Relaxed structures from a DFT study of Ru substituting for Al at the Σ5 (310)[001] symmetric tilt grain boundary in CsCl-type RhAl

They can include metastable forms and reference structures, such as a clean host or a free molecule. Learned potentials proposed many of the starting structures, and made any amorphous part.

A periodic cell (Al77Rh78Ru, net moment 2.3 μB), relaxed in r2SCAN with the first 24 atoms held:
156
Lattice="8.9356 0 0 0 9.419 0 0 0 25.4271" pbc="T T T"
Rh 0 4.357 0
Rh 2.979 4.357 0
Rh 5.957 4.357 0
Al 1.489 8.92 0
Al 4.468 8.92 0
Al 7.446 8.92 0
Rh 0 1.324 1.293
Rh 2.979 1.324 1.293
Rh 5.957 1.324 1.293
Al 1.489 6.071 1.302
Al 4.468 6.071 1.302
Al 7.446 6.071 1.302
Al 1.489 3.238 1.938
Al 4.468 3.238 1.938
Al 7.446 3.238 1.938
Al 1.489 3.238 23.49
Al 4.468 3.238 23.49
Al 7.446 3.238 23.49
Rh 0 1.324 24.134
Rh 2.979 1.324 24.134
Rh 5.957 1.324 24.134
Al 1.489 6.071 24.125
Al 4.468 6.071 24.125
Al 7.446 6.071 24.125
Rh -0.001 7.962 2.079
Rh 2.978 7.962 2.078
Rh 5.957 7.961 2.077
Al 1.489 0.446 3.057
Al 4.468 0.446 3.057
Al 7.445 0.446 3.056
Rh 2.978 5.103 3.057
Rh 5.957 5.104 3.058
Rh 8.934 5.103 3.057
Rh 0 2.352 4.021
Rh 2.978 2.352 4.021
Rh 5.957 2.353 4.02
Al 1.489 7.057 3.97
Al 4.468 7.057 3.97
Al 7.445 7.057 3.97
Al 1.489 4.205 4.946
Al 4.467 4.205 4.948
Al 7.446 4.205 4.948
Rh 2.978 8.934 4.954
Rh 5.957 8.933 4.953
Rh 8.935 8.934 4.954
Al 1.489 1.414 5.873
Al 4.468 1.416 5.871
Al 7.444 1.416 5.871
Rh -0.001 6.109 5.859
Rh 2.978 6.109 5.859
Rh 5.956 6.11 5.862
Al 1.488 7.995 6.839
Al 4.466 7.992 6.838
Al 7.447 7.992 6.838
Rh 0 3.305 6.851
Rh 2.977 3.305 6.851
Rh 5.956 3.305 6.852
Rh 2.983 0.478 7.746
Rh 8.93 0.478 7.746
Rh 5.956 0.475 7.751
Al 1.488 5.207 7.77
Al 4.462 5.204 7.775
Al 7.449 5.205 7.775
Al 1.488 2.36 8.73
Al 4.481 2.365 8.731
Al 7.431 2.365 8.731
Rh 2.977 7.055 8.693
Rh 5.956 7.057 8.695
Rh 8.935 7.055 8.693
Al 4.475 8.95 9.649
Al 1.488 8.952 9.645
Al 7.436 8.95 9.649
Rh 0.012 4.302 9.669
Rh 2.965 4.302 9.669
Rh 5.956 4.314 9.668
Rh 3.007 1.419 10.556
Rh 8.903 1.42 10.555
Rh 5.955 1.453 10.636
Al 1.488 6.167 10.8
Al 4.454 6.181 10.793
Al 7.458 6.18 10.793
Al 4.456 3.335 11.408
Al 7.455 3.335 11.408
Rh 0.007 8.111 11.423
Rh 2.969 8.111 11.423
Rh 5.956 8.096 11.428
Al 1.488 3.241 11.455
Al 4.411 0.501 12.715
Al 7.506 0.502 12.715
Ru 1.489 0.82 12.713
Rh 5.956 5.047 12.716
Rh 2.983 5.054 12.716
Rh 8.931 5.054 12.716
Al 1.49 3.241 13.975
Al 4.459 3.333 14.021
Al 7.459 3.333 14.021
Rh 0.011 8.107 14.004
Rh 2.973 8.107 14.004
Rh 5.96 8.094 13.998
Al 1.49 6.165 14.631
Al 4.456 6.179 14.638
Al 7.461 6.179 14.638
Rh 5.96 1.451 14.792
Rh 3.011 1.417 14.871
Rh 8.907 1.417 14.873
Rh 0.014 4.3 15.76
Rh 2.967 4.299 15.76
Rh 5.958 4.312 15.761
Al 1.491 8.949 15.783
Al 4.478 8.947 15.778
Al 7.44 8.947 15.778
Al 1.491 2.358 16.698
Al 4.483 2.363 16.697
Al 7.434 2.363 16.698
Rh 0.002 7.054 16.736
Rh 2.98 7.054 16.735
Rh 5.959 7.055 16.733
Rh 2.985 0.477 17.681
Rh 5.958 0.474 17.676
Rh 8.931 0.477 17.682
Al 1.49 5.206 17.659
Al 4.465 5.203 17.654
Al 7.452 5.203 17.654
Rh 0.002 3.304 18.578
Rh 2.979 3.304 18.578
Rh 5.958 3.304 18.575
Al 1.49 7.995 18.589
Al 4.468 7.991 18.589
Al 7.449 7.991 18.589
Al 1.49 1.413 19.555
Al 4.47 1.415 19.556
Al 7.446 1.415 19.557
Rh 0.001 6.109 19.569
Rh 2.979 6.108 19.569
Rh 5.957 6.109 19.566
Al 1.49 4.204 20.482
Al 4.468 4.204 20.48
Al 7.447 4.204 20.48
Rh 0 8.932 20.474
Rh 2.979 8.932 20.474
Rh 5.957 8.931 20.474
Rh 0 2.351 21.407
Rh 2.978 2.351 21.407
Rh 5.957 2.352 21.407
Al 1.49 7.057 21.458
Al 4.468 7.057 21.457
Al 7.446 7.057 21.457
Al 1.49 0.446 22.37
Al 4.469 0.446 22.37
Al 7.446 0.446 22.37
Rh 0 5.103 22.371
Rh 2.979 5.103 22.371
Rh 5.957 5.104 22.37
Rh 0 7.962 23.349
Rh 2.978 7.962 23.349
Rh 5.957 7.961 23.349

A periodic cell (Al77Rh78Ru, net moment 2 μB), relaxed in r2SCAN with the first 24 atoms held:
156
Lattice="8.9356 0 0 0 9.419 0 0 0 25.4271" pbc="T T T"
Rh 0 4.357 0
Rh 2.979 4.357 0
Rh 5.957 4.357 0
Al 1.489 8.92 0
Al 4.468 8.92 0
Al 7.446 8.92 0
Rh 0 1.324 1.293
Rh 2.979 1.324 1.293
Rh 5.957 1.324 1.293
Al 1.489 6.071 1.302
Al 4.468 6.071 1.302
Al 7.446 6.071 1.302
Al 1.489 3.238 1.938
Al 4.468 3.238 1.938
Al 7.446 3.238 1.938
Al 1.489 3.238 23.49
Al 4.468 3.238 23.49
Al 7.446 3.238 23.49
Rh 0 1.324 24.134
Rh 2.979 1.324 24.134
Rh 5.957 1.324 24.134
Al 1.489 6.071 24.125
Al 4.468 6.071 24.125
Al 7.446 6.071 24.125
Rh -0.001 7.958 2.079
Rh 2.979 7.958 2.078
Rh 5.957 7.958 2.077
Al 1.489 0.44 3.055
Al 4.468 0.44 3.055
Al 7.446 0.44 3.055
Rh 2.979 5.097 3.055
Rh 5.957 5.096 3.058
Rh 8.935 5.097 3.055
Rh -0.001 2.341 4.017
Rh 2.979 2.341 4.017
Rh 5.957 2.342 4.022
Al 1.489 7.048 3.969
Al 4.471 7.048 3.97
Al 7.443 7.047 3.971
Al 1.489 4.188 4.945
Al 4.467 4.19 4.95
Al 7.446 4.19 4.95
Rh 2.979 8.92 4.95
Rh 5.957 8.921 4.955
Rh 8.934 8.92 4.95
Al 1.489 1.399 5.875
Al 4.465 1.4 5.873
Al 7.447 1.401 5.873
Rh 2.979 6.095 5.853
Rh 5.956 6.091 5.865
Rh 8.934 6.095 5.853
Rh 2.979 3.28 6.839
Rh 8.934 3.28 6.839
Al 1.488 7.981 6.833
Al 4.466 7.976 6.838
Al 7.446 7.976 6.838
Rh 5.956 3.283 6.858
Rh 2.982 0.454 7.747
Rh 8.93 0.454 7.747
Al 1.488 5.187 7.749
Rh 5.956 0.461 7.757
Al 4.463 5.177 7.781
Al 7.449 5.178 7.78
Al 4.469 2.338 8.745
Al 7.444 2.338 8.745
Rh 0.002 7.036 8.684
Rh 2.974 7.037 8.683
Rh 5.955 7.035 8.692
Al 1.488 2.338 8.76
Rh 0.025 4.27 9.624
Rh 2.951 4.272 9.625
Al 1.488 8.918 9.643
Rh 5.956 4.278 9.686
Al 4.479 8.93 9.653
Al 7.432 8.93 9.652
Rh 3.002 1.375 10.583
Rh 8.91 1.374 10.584
Rh 5.956 1.445 10.655
Al 1.488 6.082 10.794
Al 4.455 6.149 10.752
Al 7.458 6.148 10.752
Al 4.38 3.354 11.415
Al 7.531 3.354 11.415
Rh 0.002 8.052 11.419
Rh 2.972 8.053 11.42
Rh 5.955 8.065 11.428
Ru 1.487 3.2 11.683
Al 4.462 0.501 12.694
Al 7.453 0.501 12.694
Al 1.489 0.58 12.683
Rh 5.957 5.078 12.711
Rh 3.013 5.252 12.779
Rh 8.902 5.254 12.784
Al 1.491 3.431 14.02
Al 4.459 3.408 14.016
Al 7.46 3.409 14.015
Rh 2.987 8.129 13.989
Rh 5.959 8.121 13.998
Rh 8.932 8.128 13.989
Al 1.491 6.225 14.688
Al 4.473 6.215 14.682
Al 7.444 6.215 14.684
Rh 2.987 1.489 14.778
Rh 5.959 1.493 14.765
Rh 8.931 1.489 14.779
Rh 0.004 4.331 15.798
Rh 2.978 4.332 15.798
Rh 5.958 4.338 15.776
Al 1.491 9.005 15.753
Al 4.469 9.009 15.76
Al 7.449 9.009 15.76
Al 1.49 2.382 16.677
Al 4.47 2.38 16.675
Al 7.447 2.38 16.675
Rh 0.002 7.098 16.739
Rh 2.98 7.098 16.739
Rh 5.959 7.097 16.735
Rh 0.004 0.505 17.668
Rh 2.977 0.505 17.667
Rh 5.958 0.507 17.664
Al 1.49 5.238 17.674
Al 4.47 5.238 17.668
Al 7.447 5.238 17.668
Rh 0.001 3.322 18.579
Rh 2.981 3.322 18.579
Rh 5.958 3.325 18.571
Al 1.49 8.023 18.591
Al 4.47 8.024 18.589
Al 7.447 8.024 18.589
Al 1.49 1.436 19.553
Al 4.468 1.436 19.55
Al 7.447 1.436 19.55
Rh 0 6.133 19.572
Rh 2.98 6.133 19.572
Rh 5.958 6.133 19.57
Al 1.49 4.217 20.479
Al 4.468 4.218 20.477
Al 7.447 4.218 20.477
Rh 0 8.95 20.474
Rh 2.979 8.95 20.474
Rh 5.958 8.951 20.472
Rh -0.001 2.363 21.407
Rh 2.979 2.363 21.407
Rh 5.957 2.364 21.405
Al 1.489 7.07 21.461
Al 4.468 7.071 21.461
Al 7.447 7.071 21.461
Al 1.49 0.456 22.369
Al 4.468 0.456 22.369
Al 7.447 0.456 22.369
Rh 0 5.112 22.371
Rh 2.979 5.112 22.37
Rh 5.957 5.111 22.369
Rh -0.001 7.967 23.352
Rh 2.978 7.967 23.352
Rh 5.957 7.966 23.35

A periodic cell (Al77Rh78Ru, net moment 2.7 μB), relaxed in r2SCAN with the first 24 atoms held:
156
Lattice="8.9356 0 0 0 9.419 0 0 0 25.4271" pbc="T T T"
Rh 0 4.357 0
Rh 2.979 4.357 0
Rh 5.957 4.357 0
Al 1.489 8.92 0
Al 4.468 8.92 0
Al 7.446 8.92 0
Rh 0 1.324 1.293
Rh 2.979 1.324 1.293
Rh 5.957 1.324 1.293
Al 1.489 6.071 1.302
Al 4.468 6.071 1.302
Al 7.446 6.071 1.302
Al 1.489 3.238 1.938
Al 4.468 3.238 1.938
Al 7.446 3.238 1.938
Al 1.489 3.238 23.49
Al 4.468 3.238 23.49
Al 7.446 3.238 23.49
Rh 0 1.324 24.134
Rh 2.979 1.324 24.134
Rh 5.957 1.324 24.134
Al 1.489 6.071 24.125
Al 4.468 6.071 24.125
Al 7.446 6.071 24.125
Rh 0.001 7.965 2.073
Rh 2.978 7.965 2.073
Rh 5.957 7.965 2.073
Al 1.489 0.452 3.055
Al 4.468 0.451 3.057
Al 7.446 0.451 3.057
Rh -0.001 5.111 3.053
Rh 2.978 5.11 3.053
Rh 5.957 5.11 3.054
Rh -0.001 2.36 4.01
Rh 2.978 2.36 4.01
Rh 5.957 2.362 4.015
Al 1.489 7.068 3.966
Al 4.467 7.07 3.965
Al 7.446 7.07 3.965
Al 1.488 4.215 4.943
Al 4.466 4.215 4.943
Al 7.446 4.215 4.943
Rh 0 8.946 4.951
Rh 2.977 8.946 4.951
Rh 5.956 8.946 4.955
Rh 2.979 6.128 5.848
Rh 5.956 6.126 5.85
Rh 8.933 6.129 5.849
Al 1.488 1.433 5.866
Al 4.468 1.432 5.866
Al 7.445 1.432 5.866
Rh 2.981 3.312 6.825
Rh 5.956 3.322 6.846
Rh 8.931 3.312 6.825
Al 1.488 8.013 6.842
Al 4.468 8.014 6.841
Al 7.444 8.014 6.842
Rh 2.98 0.505 7.748
Rh 8.932 0.505 7.748
Rh 5.956 0.508 7.755
Al 1.488 5.237 7.75
Al 4.472 5.233 7.753
Al 7.44 5.233 7.753
Al 1.488 2.377 8.733
Al 4.47 2.383 8.743
Al 7.441 2.382 8.743
Rh 2.983 7.088 8.694
Rh 5.956 7.087 8.691
Rh 8.929 7.087 8.696
Rh 2.987 4.313 9.586
Rh 8.925 4.312 9.586
Al 1.487 9.009 9.629
Al 4.475 9.01 9.65
Rh 5.956 4.343 9.66
Al 7.436 9.009 9.65
Rh 2.979 1.505 10.646
Rh 8.931 1.504 10.646
Rh 5.955 1.491 10.651
Al 4.423 6.188 10.811
Al 7.489 6.187 10.81
Ru 1.488 6.18 10.858
Al 1.487 3.432 11.396
Al 4.446 3.4 11.412
Al 7.465 3.399 11.412
Rh 5.955 8.105 11.412
Rh 0.002 8.18 11.417
Rh 2.973 8.181 11.416
Al 1.49 0.527 12.729
Al 4.477 0.506 12.724
Al 7.438 0.507 12.723
Rh 5.957 5.064 12.748
Rh 0.024 5.047 12.868
Rh 2.956 5.048 12.868
Al 1.491 3.303 14.036
Al 4.474 3.318 14.028
Al 7.444 3.319 14.028
Rh 2.983 8.058 14.002
Rh 5.959 8.062 14.011
Rh 8.934 8.058 14.003
Al 1.49 6.162 14.721
Al 4.473 6.156 14.693
Al 7.444 6.156 14.694
Rh -0.001 1.421 14.805
Rh 2.983 1.421 14.805
Rh 5.959 1.429 14.802
Rh 2.986 4.273 15.806
Rh 5.958 4.282 15.793
Rh 8.931 4.273 15.806
Al 1.491 8.94 15.767
Al 4.469 8.941 15.771
Al 7.448 8.941 15.772
Al 1.491 2.331 16.698
Al 4.47 2.33 16.697
Al 7.447 2.33 16.697
Rh 0.001 7.045 16.751
Rh 2.981 7.045 16.751
Rh 5.959 7.043 16.752
Rh 0.002 0.459 17.678
Rh 2.979 0.459 17.677
Rh 5.958 0.459 17.676
Al 1.49 5.19 17.677
Al 4.469 5.192 17.678
Al 7.448 5.192 17.678
Rh 0 3.285 18.585
Rh 2.98 3.285 18.585
Rh 5.958 3.286 18.583
Al 1.49 7.983 18.6
Al 4.469 7.984 18.601
Al 7.447 7.984 18.601
Al 1.49 1.404 19.56
Al 4.468 1.403 19.559
Al 7.447 1.403 19.559
Rh 0.001 6.099 19.578
Rh 2.979 6.099 19.579
Rh 5.957 6.098 19.579
Al 1.49 4.191 20.485
Al 4.468 4.191 20.485
Al 7.447 4.192 20.485
Rh 0.001 8.924 20.48
Rh 2.979 8.924 20.48
Rh 5.957 8.924 20.48
Rh 0 2.344 21.409
Rh 2.979 2.344 21.409
Rh 5.957 2.344 21.41
Al 1.489 7.051 21.464
Al 4.468 7.051 21.464
Al 7.447 7.051 21.464
Al 1.489 0.443 22.375
Al 4.468 0.443 22.375
Al 7.446 0.443 22.375
Rh 0 5.099 22.374
Rh 2.979 5.099 22.375
Rh 5.957 5.098 22.374
Rh 2.978 7.959 23.353
Rh 5.956 7.959 23.353
Rh 8.935 7.96 23.352

A periodic cell (Al77Rh78Ru, net moment 3.2 μB), relaxed in r2SCAN with the first 24 atoms held:
156
Lattice="8.9356 0 0 0 9.419 0 0 0 25.4271" pbc="T T T"
Rh 0 4.357 0
Rh 2.979 4.357 0
Rh 5.957 4.357 0
Al 1.489 8.92 0
Al 4.468 8.92 0
Al 7.446 8.92 0
Rh 0 1.324 1.293
Rh 2.979 1.324 1.293
Rh 5.957 1.324 1.293
Al 1.489 6.071 1.302
Al 4.468 6.071 1.302
Al 7.446 6.071 1.302
Al 1.489 3.238 1.938
Al 4.468 3.238 1.938
Al 7.446 3.238 1.938
Al 1.489 3.238 23.49
Al 4.468 3.238 23.49
Al 7.446 3.238 23.49
Rh 0 1.324 24.134
Rh 2.979 1.324 24.134
Rh 5.957 1.324 24.134
Al 1.489 6.071 24.125
Al 4.468 6.071 24.125
Al 7.446 6.071 24.125
Rh 0 7.961 2.072
Rh 2.979 7.962 2.073
Rh 5.957 7.961 2.075
Al 1.489 0.443 3.054
Al 4.468 0.445 3.055
Al 7.446 0.445 3.054
Rh 0 5.102 3.055
Rh 2.978 5.102 3.055
Rh 5.957 5.103 3.055
Rh 0.002 2.352 4.017
Rh 2.976 2.352 4.017
Rh 5.957 2.351 4.017
Al 1.489 7.058 3.967
Al 4.465 7.057 3.965
Al 7.449 7.057 3.965
Al 1.489 4.205 4.948
Al 4.466 4.202 4.947
Al 7.447 4.202 4.947
Rh 2.978 8.931 4.945
Rh 5.957 8.93 4.95
Rh 8.935 8.931 4.945
Al 1.488 1.414 5.868
Al 4.471 1.418 5.863
Al 7.442 1.418 5.863
Rh 0 6.111 5.854
Rh 2.977 6.111 5.854
Rh 5.956 6.11 5.851
Rh 0.002 3.303 6.849
Rh 2.976 3.302 6.849
Rh 5.956 3.3 6.85
Al 4.468 7.993 6.833
Al 7.445 7.992 6.834
Al 1.488 7.998 6.856
Rh 2.998 0.489 7.729
Rh 8.913 0.488 7.729
Rh 5.956 0.478 7.751
Al 1.488 5.203 7.764
Al 4.469 5.198 7.755
Al 7.443 5.198 7.755
Al 4.466 2.351 8.745
Al 7.446 2.351 8.745
Rh 2.999 7.038 8.699
Rh 8.914 7.037 8.7
Rh 5.956 7.052 8.685
Al 1.488 2.328 8.76
Rh 5.956 4.3 9.649
Al 4.466 8.97 9.65
Al 7.446 8.969 9.649
Rh 2.978 4.298 9.654
Rh 8.933 4.297 9.655
Ru 1.488 8.97 9.694
Rh 5.955 1.45 10.635
Rh 3.004 1.464 10.686
Rh 8.906 1.463 10.688
Al 1.488 6.168 10.779
Al 4.482 6.151 10.772
Al 7.43 6.152 10.772
Al 1.488 3.357 11.42
Al 4.475 3.355 11.422
Al 7.436 3.355 11.423
Rh 5.955 8.082 11.417
Rh 3.028 8.053 11.46
Rh 8.884 8.055 11.461
Al 1.49 0.497 12.73
Al 4.478 0.505 12.733
Al 7.436 0.505 12.733
Rh 5.957 5.05 12.729
Rh 2.978 5.061 12.732
Rh 8.935 5.061 12.731
Al 1.491 3.35 14.028
Al 4.466 3.344 14.027
Al 7.452 3.344 14.027
Rh 0.004 8.089 14.023
Rh 2.978 8.089 14.022
Rh 5.959 8.087 14.007
Al 1.49 6.174 14.669
Al 4.468 6.175 14.662
Al 7.448 6.175 14.662
Rh 0.003 1.455 14.805
Rh 2.98 1.454 14.805
Rh 5.96 1.452 14.801
Rh 0.001 4.31 15.785
Rh 2.981 4.31 15.785
Rh 5.958 4.31 15.78
Al 1.491 8.971 15.79
Al 4.471 8.966 15.776
Al 7.446 8.966 15.777
Al 1.491 2.356 16.693
Al 4.469 2.356 16.692
Al 7.448 2.356 16.692
Rh 0.003 7.063 16.747
Rh 2.979 7.064 16.747
Rh 5.959 7.062 16.741
Rh 0 0.48 17.678
Rh 2.981 0.479 17.678
Rh 5.958 0.479 17.675
Al 1.49 5.211 17.673
Al 4.469 5.211 17.671
Al 7.447 5.211 17.671
Rh 0.001 3.302 18.58
Rh 2.98 3.302 18.58
Rh 5.958 3.303 18.578
Al 1.49 7.997 18.598
Al 4.469 7.997 18.595
Al 7.447 7.997 18.595
Al 1.49 1.417 19.558
Al 4.469 1.417 19.558
Al 7.446 1.417 19.558
Rh 0 6.111 19.576
Rh 2.979 6.111 19.576
Rh 5.957 6.112 19.573
Al 1.49 4.203 20.483
Al 4.468 4.203 20.482
Al 7.446 4.203 20.482
Rh 0 8.934 20.477
Rh 2.979 8.934 20.477
Rh 5.957 8.935 20.476
Rh 0 2.352 21.409
Rh 2.978 2.352 21.409
Rh 5.957 2.352 21.408
Al 1.489 7.058 21.462
Al 4.468 7.059 21.462
Al 7.446 7.059 21.462
Al 1.489 0.447 22.373
Al 4.468 0.447 22.373
Al 7.446 0.448 22.373
Rh 0 5.103 22.373
Rh 2.979 5.103 22.373
Rh 5.957 5.104 22.372
Rh 2.978 7.961 23.351
Rh 5.957 7.962 23.351
Rh 8.935 7.962 23.352
